Relaxed structures: amorphous Ti59Zr22Al19

A learned potential made each cell by melting and quenching, and DFT then relaxed it at 0 K.

A cell of the glass, with its volume free (Al18Ti57Zr21), relaxed in r2SCAN:
96
Lattice="12.0561 0 0 0 12.0561 0 0 0 12.0561" pbc="T T T"
Ti 1.722 7.714 0.225
Ti 8.932 4.567 0.318
Ti 3.584 10.008 0.374
Ti 7.486 1.869 0.451
Al 0.748 10.38 0.617
Al 10.131 2.258 0.879
Ti 9.941 11.575 0.916
Zr 4.841 0.7 0.964
Ti 11.909 4.432 0.999
Al 0.208 0.955 1.322
Ti 7.29 10.992 1.276
Ti 2.286 2.705 1.572
Ti 3.497 5.265 1.823
Zr 4.702 7.98 2.192
Zr 11.162 8.588 2.219
Zr 6.648 5.695 2.328
Al 7.609 8.428 2.334
Ti 5.429 3.166 2.358
Ti 9.552 6.283 2.366
Ti 2.497 11.898 2.524
Ti 0.915 6.484 2.594
Ti 2.046 9.114 2.685
Ti 8.281 3.131 2.802
Ti 4.912 10.654 2.873
Al 6.81 0.683 3.224
Ti 9.853 0.948 3.27
Ti 10.93 3.738 3.315
Ti 9.178 10.446 3.319
Ti 11.938 11.022 3.306
Al 0.79 1.657 3.86
Zr 3.678 2.053 4.11
Zr 1.733 4.392 4.104
Al 3.015 6.883 4.299
Al 4.957 4.961 4.497
Ti 6.811 10.18 4.605
Al 11.149 6.124 4.789
Ti 6.209 7.506 4.803
Ti 9.063 7.979 4.81
Zr 8.264 5.164 4.87
Ti 0.728 8.495 4.93
Zr 6.513 2.54 5.307
Zr 3.818 9.345 5.286
Ti 1.837 11.336 5.267
Al 9.456 2.712 5.364
Ti 4.836 11.968 5.418
Ti 8.4 0.229 5.569
Ti 10.712 10.209 5.634
Ti 11.295 0.756 5.877
Ti 11.925 3.638 5.931
Ti 1.805 1.793 6.476
Al 3.423 4.046 6.453
Ti 1.261 6.174 6.582
Ti 8.501 9.739 6.932
Zr 4.17 6.79 7.032
Al 7.864 7.024 7.148
Ti 10.812 7.934 7.145
Ti 5.908 9.122 7.052
Zr 6.324 4.556 7.371
Ti 9.993 5.109 7.461
Ti 1.641 8.646 7.599
Ti 8.272 2.443 7.719
Zr 4.39 1.814 7.793
Ti 0.169 10.909 7.831
Ti 3.268 11.097 7.768
Zr 6.579 11.816 7.826
Al 9.617 0.078 8.067
Zr 11.203 2.444 8.319
Ti 1.565 4.006 8.529
Ti 1.599 1 8.98
Ti 0.015 6.445 8.99
Ti 4.273 4.533 9.201
Al 9.919 9.85 9.19
Ti 4.337 8.929 9.333
Ti 5.992 6.734 9.41
Al 7.224 9.286 9.4
Ti 2.549 6.917 9.49
Ti 8.128 4.557 9.659
Zr 9.288 7.145 9.677
Al 6.446 2.191 9.815
Ti 1.92 9.993 10.029
Zr 4.924 11.607 10.271
Ti 9.279 2.176 10.376
Al 10.871 4.48 10.396
Ti 11.721 8.759 10.643
Zr 11.417 11.917 10.555
Zr 8.091 11.739 10.652
Zr 3.622 2.598 10.985
Al 0.557 2.473 11.063
Zr 1.898 5.062 11.287
Ti 2.331 0.307 11.539
Ti 4.372 6.989 11.61
Zr 5.827 4.419 11.816
Ti 6.131 9.133 11.839
Ti 7.401 6.827 11.906
Ti 10.971 6.711 12.029
Ti 9.127 9.118 11.993

A cell of the glass, with its volume free (Al20Ti61Zr23), relaxed in r2SCAN:
104
Lattice="12.4282 0 0 0 12.4282 0 0 0 12.4282" pbc="T T T"
Ti 9.085 0.242 0.209
Ti 11.584 1.293 0.171
Ti 1.966 3.062 0.179
Ti 11.686 3.969 0.284
Ti 6.957 11.474 0.252
Ti 1.805 6.838 0.359
Al 4.706 10.05 0.433
Zr 4.114 0.382 0.622
Ti 1.953 9.864 0.627
Ti 8.008 4.017 0.687
Zr 9.648 6.378 1.052
Al 12.001 8.473 1.143
Al 6.223 5.818 1.2
Zr 9.341 9.649 1.484
Ti 7.086 1.676 1.646
Zr 4.886 3.411 1.589
Ti 9.751 2.465 1.937
Ti 4.273 7.611 1.858
Al 12.374 5.831 2.069
Zr 1.282 11.984 2.454
Al 10.821 12.414 2.472
Ti 2.575 4.919 2.606
Al 2.717 2.034 2.682
Zr 0.01 2.72 2.803
Ti 6.209 9.966 2.779
Zr 7.539 7.37 2.916
Ti 3.494 10.144 2.945
Ti 8.162 12.062 2.894
Zr 1.626 7.912 3.206
Zr 4.886 0.255 3.368
Ti 7.474 4.14 3.48
Zr 10.183 4.79 3.646
Ti 11.683 10.105 3.616
Ti 10.655 7.602 3.731
Al 5.339 5.736 3.88
Al 8.586 9.522 4.245
Ti 4.525 3.197 4.463
Ti 6.894 1.809 4.589
Ti 9.501 1.879 4.641
Al 0.537 5.574 4.6
Ti 4.688 8.264 4.61
Ti 12.058 0.687 4.828
Ti 1.837 3.16 5.097
Ti 2.36 0.42 5.24
Ti 1.829 10.163 5.178
Ti 6.889 11.533 5.245
Ti 9.757 11.665 5.344
Ti 3.094 5.416 5.395
Zr 8.034 6.546 5.584
Ti 12.384 8.523 5.702
Al 11.571 3.263 5.831
Ti 4.372 10.783 5.839
Ti 4.831 1.089 6.141
Ti 10.884 6.024 6.224
Ti 2.341 7.635 6.363
Ti 6.737 9.056 6.45
Ti 6.161 3.74 6.466
Ti 8.897 3.906 6.496
Zr 9.899 8.764 6.691
Ti 12.21 11.331 6.698
Ti 4.986 6.524 6.912
Ti 7.925 1.191 7.138
Ti 10.583 0.918 7.27
Ti 0.923 1.707 7.387
Ti 3.411 3.183 7.374
Zr 0.97 4.841 7.533
Ti 6.057 11.463 7.908
Ti 1.455 9.843 7.958
Ti 8.784 11.093 7.988
Ti 3.169 12.19 8.033
Al 7.256 5.64 8.077
Zr 4.131 9.143 8.193
Al 12.362 7.438 8.309
Ti 9.867 6.19 8.496
Al 5.577 1.833 8.64
Zr 10.776 3.426 8.756
Zr 7.959 8.315 8.974
Ti 2.751 6.654 9.119
Ti 11.149 9.95 9.115
Ti 7.979 3.267 9.22
Ti 4.998 4.478 9.191
Zr 0.561 12.081 9.505
Al 5.422 7.135 9.679
Al 2.365 4.147 9.931
Ti 7.762 0.409 9.989
Ti 10.435 0.342 10.146
Ti 3.148 1.643 10.331
Ti 6.057 9.995 10.288
Ti 0.343 2.467 10.372
Al 5.173 12.422 10.447
Ti 0.202 5.654 10.53
Ti 3.033 10.887 10.528
Zr 0.968 8.703 10.665
Al 9.997 5.06 10.92
Zr 7.33 5.571 10.869
Al 8.906 10.4 10.946
Zr 10.452 7.877 11.017
Al 3.745 8.281 11.332
Ti 9.447 2.498 11.431
Zr 6.064 2.563 11.407
Zr 4.148 5.478 11.757
Ti 11.719 10.839 11.993
Al 1.544 0.26 12.074
Zr 6.954 8.222 12.316

A cell of the glass, with its volume free (Al18Ti57Zr21), relaxed in r2SCAN:
96
Lattice="12.0736 0 0 0 12.0736 0 0 0 12.0736" pbc="T T T"
Zr 4.651 7.648 0.189
Ti 10.062 8.115 0.189
Zr 9.328 10.887 0.301
Ti 4.227 4.616 0.384
Zr 0.162 10.355 0.606
Ti 2.01 5.781 0.671
Ti 4.588 0.358 0.799
Al 9.429 1.672 0.85
Zr 6.849 5.968 1.315
Ti 9.73 5.767 1.426
Al 2.35 8.671 1.396
Ti 11.522 3.69 1.613
Ti 11.999 0.847 1.892
Zr 2.539 2.615 1.901
Ti 5.89 2.832 1.966
Zr 7.739 8.957 2.011
Zr 0.196 6.933 2.062
Zr 7.413 0.15 2.24
Ti 4.712 10.03 2.18
Ti 2.411 11.475 2.201
Ti 8.395 3.69 2.477
Ti 3.967 5.87 2.692
Ti 10.268 8.158 3.203
Al 10.03 10.869 3.167
Ti 4.743 0.679 3.368
Ti 0.714 9.739 3.481
Al 9.928 1.581 3.607
Al 8.245 6.521 3.862
Ti 2.701 7.903 3.923
Zr 5.655 8.077 3.94
Ti 6.229 4.764 4.065
Zr 10.579 4.822 4.133
Ti 1.708 5.025 4.07
Ti 0.378 2.618 4.209
Ti 3.994 3.426 4.179
Ti 2.46 1.053 4.487
Al 3.491 10.508 4.622
Zr 7.217 2.06 4.686
Ti 6.286 11.195 4.812
Ti 12.006 12.052 4.769
Al 0.232 7.14 5.074
Ti 8.231 9.249 5.068
Ti 4.098 6.108 5.369
Ti 10.996 9.565 5.468
Ti 9.189 11.791 5.772
Ti 8.355 4.399 6.1
Al 6.703 6.614 6.139
Al 1.655 9.214 6.139
Ti 0.128 4.599 6.449
Zr 9.689 6.972 6.426
Zr 4.817 1.218 6.537
Zr 10.194 2.331 6.479
Ti 4.616 8.8 6.645
Al 0.905 1.591 6.733
Zr 2.882 3.604 6.677
Ti 5.82 4 6.857
Ti 2.231 6.493 7.131
Ti 7.558 1.625 7.449
Zr 2.828 11.455 7.364
Zr 6.728 10.982 7.544
Ti 11.928 11.299 7.575
Al 9.548 9.695 7.658
Zr 0.046 7.976 8.19
Ti 7.357 8.131 8.227
Ti 4.839 6.608 8.323
Al 10.257 4.981 8.525
Ti 7.543 5.442 8.481
Ti 9.656 0.363 8.772
Al 2.749 8.882 8.765
Al 11.659 2.456 8.929
Ti 0.828 5.06 9.061
Zr 2.5 1.681 9.228
Ti 5.725 2.647 9.19
Ti 8.529 2.999 9.361
Ti 3.554 4.314 9.388
Ti 5.339 9.219 9.539
Ti 9.767 7.637 9.553
Ti 4.769 11.936 9.692
Ti 1.275 11.009 9.837
Ti 8.05 10.11 9.887
Al 10.903 10.087 10.069
Ti 2.841 6.564 10.201
Ti 5.877 5.477 10.57
Zr 7.446 0.769 10.846
Al 8.775 5.584 10.952
Ti 1.021 8.325 10.969
Ti 11.378 0.709 11.062
Ti 10.37 3.433 11.139
Ti 7.377 7.875 11.071
Ti 4.638 2.332 11.298
Zr 1.199 3.354 11.35
Ti 11.599 5.939 11.331
Ti 3.309 10.201 11.483
Al 1.993 0.592 11.91
Ti 7.407 3.487 11.866
Al 6.183 10.361 11.925

A cell of the glass, with its volume free (Al18Ti57Zr21), relaxed in r2SCAN:
96
Lattice="12.0674 0 0 0 12.0674 0 0 0 12.0674" pbc="T T T"
Al 1.973 5.332 0.039
Ti 8.223 1.953 0.082
Ti 3.995 10.467 0.132
Ti 7.125 10.771 0.254
Ti 3.193 7.748 0.562
Zr 0.398 7.852 0.561
Zr 11.289 4.733 0.689
Ti 3.063 0.691 0.813
Ti 10.665 2.027 1
Ti 10.151 9.384 1.183
Ti 5.512 6.285 1.429
Zr 8.119 4.958 1.462
Ti 7.742 8.259 1.469
Ti 6.115 2.462 1.602
Ti 1.481 2.948 1.624
Zr 0.344 11.533 1.573
Ti 3.877 4.182 1.678
Ti 5.605 11.682 1.981
Zr 8.919 12.037 2.062
Ti 5.165 8.845 2.392
Ti 2.688 9.914 2.386
Ti 10.407 6.639 2.667
Zr 1.831 6.369 2.787
Ti 3.603 1.735 3.197
Al 0.362 8.921 3.214
Ti 11.695 1.667 3.429
Zr 8.887 3.021 3.389
Ti 7.302 6.851 3.678
Ti 11.611 4.308 3.766
Zr 5.823 4.091 3.876
Zr 7.522 10.057 3.94
Ti 10.914 11.123 3.903
Al 6.475 1.199 3.992
Ti 4.486 6.642 4.037
Ti 9.875 8.516 3.973
Ti 2.502 3.967 4.081
Ti 1.632 11.37 4.348
Zr 4.423 10.994 4.414
Al 8.977 0.661 5.006
Al 11.936 6.794 5.072
Ti 2.706 8.651 5.088
Ti 1.468 1.872 5.322
Ti 9.344 5.433 5.27
Ti 2.556 5.927 5.711
Al 5.685 8.592 5.71
Ti 10.603 2.716 5.834
Al 0.055 9.484 5.802
Ti 4.279 1.324 6.012
Al 8.31 7.861 6.083
Ti 9.543 10.292 6.087
Ti 6.62 11.702 6.139
Ti 6.445 5.855 6.174
Ti 11.495 0.054 6.266
Zr 7.138 2.767 6.442
Ti 4.329 3.98 6.417
Al 2.089 11.956 6.997
Zr 0.297 4.688 7.115
Ti 1.374 7.402 7.283
Ti 10.889 7.833 7.534
Zr 4.215 10.225 7.49
Ti 4.038 7.203 7.564
Ti 9.101 0.874 7.729
Ti 2.382 2.509 7.798
Zr 9.549 4.135 8.039
Zr 7.633 9.954 8.013
Ti 5.809 0.692 8.285
Ti 1.057 9.782 8.336
Zr 12.044 1.308 8.503
Al 2.817 5.029 8.576
Ti 10.464 10.743 8.597
Zr 6.287 5.074 8.693
Zr 8.75 7.014 8.821
Ti 6.077 7.953 8.776
Ti 4.708 2.988 9.084
Al 7.511 2.535 9.457
Zr 3.129 0.323 9.756
Ti 11.193 5.847 9.765
Ti 3.346 8.79 9.916
Ti 0.77 3.739 10.02
Ti 1.452 6.99 10.012
Al 5.619 10.562 9.987
Al 7.96 12.034 10.039
Ti 10.282 2.198 10.25
Al 11.12 8.661 10.211
Ti 4.308 6.012 10.657
Ti 9.019 4.425 10.835
Ti 8.316 9.169 10.813
Al 7.129 6.457 11.151
Zr 1.285 10.398 11.154
Ti 5.477 1.1 11.301
Ti 3.32 3.043 11.304
Zr 10.398 11.531 11.343
Al 0.766 1.323 11.365
Ti 6.059 3.919 11.449
Al 5.619 8.431 11.686
Al 9.72 6.961 11.899

A cell of the glass, with its volume free (Al20Ti61Zr23), relaxed in r2SCAN:
104
Lattice="12.4101 0 0 0 12.4101 0 0 0 12.4101" pbc="T T T"
Ti 0.883 0.85 0.205
Al 7.37 10.57 0.422
Ti 11.492 8.533 0.532
Ti 0.511 6.075 0.679
Al 5.368 6.842 0.716
Ti 5.097 4.195 0.814
Ti 4.505 9.305 0.849
Ti 10.65 1.37 0.991
Ti 1.907 8.328 1.064
Zr 2.947 11.696 1.142
Al 10.626 4.52 1.284
Zr 5.768 0.811 1.437
Ti 8.397 2.991 1.619
Ti 9.583 6.965 1.718
Al 0.054 11.094 1.781
Ti 3.019 5.813 1.92
Ti 7.24 8.307 2.089
Ti 9.735 9.933 2.075
Ti 8.358 0.047 2.251
Zr 3.346 2.37 2.315
Ti 0.838 3.835 2.279
Ti 5.783 10.531 2.819
Ti 6.67 5.762 2.905
Ti 6.201 3.095 3.105
Ti 1.051 1.112 3.151
Ti 4.782 7.705 3.245
Ti 12.301 8.78 3.173
Al 2.833 9.615 3.2
Ti 10.882 2.841 3.445
Zr 11.792 6.057 3.403
Ti 10.801 12.382 3.45
Ti 9.15 4.886 3.906
Al 3.621 12.226 3.884
Ti 4.282 4.685 3.998
Ti 1.944 6.918 4.034
Al 9.492 7.836 4.247
Ti 8.08 10.386 4.303
Ti 6.321 0.073 4.43
Ti 8.407 2.004 4.362
Zr 0.955 11.204 4.713
Ti 1.742 3.796 4.817
Al 10.656 10.113 4.849
Ti 4.659 9.634 5.193
Ti 12.032 1.661 5.422
Zr 4.677 2.152 5.352
Zr 6.87 7.706 5.397
Zr 6.758 4.387 5.664
Ti 4.148 6.815 5.811
Ti 11.659 4.632 5.902
Zr 11.82 7.828 6.039
Ti 2.232 8.764 5.989
Ti 2.056 1.156 6.113
Zr 9.527 12.305 6.199
Ti 4.446 11.988 6.488
Ti 1.56 6.052 6.643
Ti 9.107 6.082 6.684
Zr 9.528 2.994 6.846
Al 6.824 10.457 6.771
Al 3.802 4.29 6.944
Ti 9.187 9.111 6.936
Zr 6.98 0.919 7.22
Ti 11.89 10.637 7.256
Ti 1.215 3.477 7.591
Al 6.01 6.148 7.779
Zr 2.337 11.12 7.833
Ti 12.09 0.992 7.957
Zr 4.789 8.708 8.019
Ti 11.47 6.25 8.315
Ti 3.711 1.539 8.403
Zr 6.111 3.472 8.558
Zr 1.289 8.535 8.591
Ti 3.304 6.371 8.829
Al 10.073 11.752 8.987
Al 4.897 11.31 9.054
Ti 11.281 3.588 9.178
Ti 8.648 4.628 9.237
Zr 7.998 7.444 9.28
Ti 8.73 1.736 9.381
Zr 10.646 8.95 9.467
Ti 0.195 11.3 9.727
Ti 3.503 3.969 9.78
Zr 7.624 10.65 9.784
Ti 1.369 2.065 9.896
Ti 6.205 1.041 9.96
Ti 0.982 5.121 9.985
Ti 5.595 5.727 10.594
Al 2.682 12.113 10.586
Al 11.285 1.175 10.677
Ti 3.311 9.426 10.696
Ti 0.613 7.765 10.978
Zr 10.618 6.074 11.087
Ti 5.982 8.572 11.052
Ti 6.934 3.166 11.488
Al 9.617 3.274 11.506
Zr 4.12 1.869 11.607
Ti 3.112 6.718 11.578
Al 5.208 11.408 11.634
Al 8.829 8.519 11.934
Al 1.005 10.322 11.943
Zr 10.328 11.201 11.912
Ti 8.124 0.738 11.968
Ti 12.352 3.319 11.965
Al 2.448 4.069 12.349
Zr 7.856 5.697 12.382
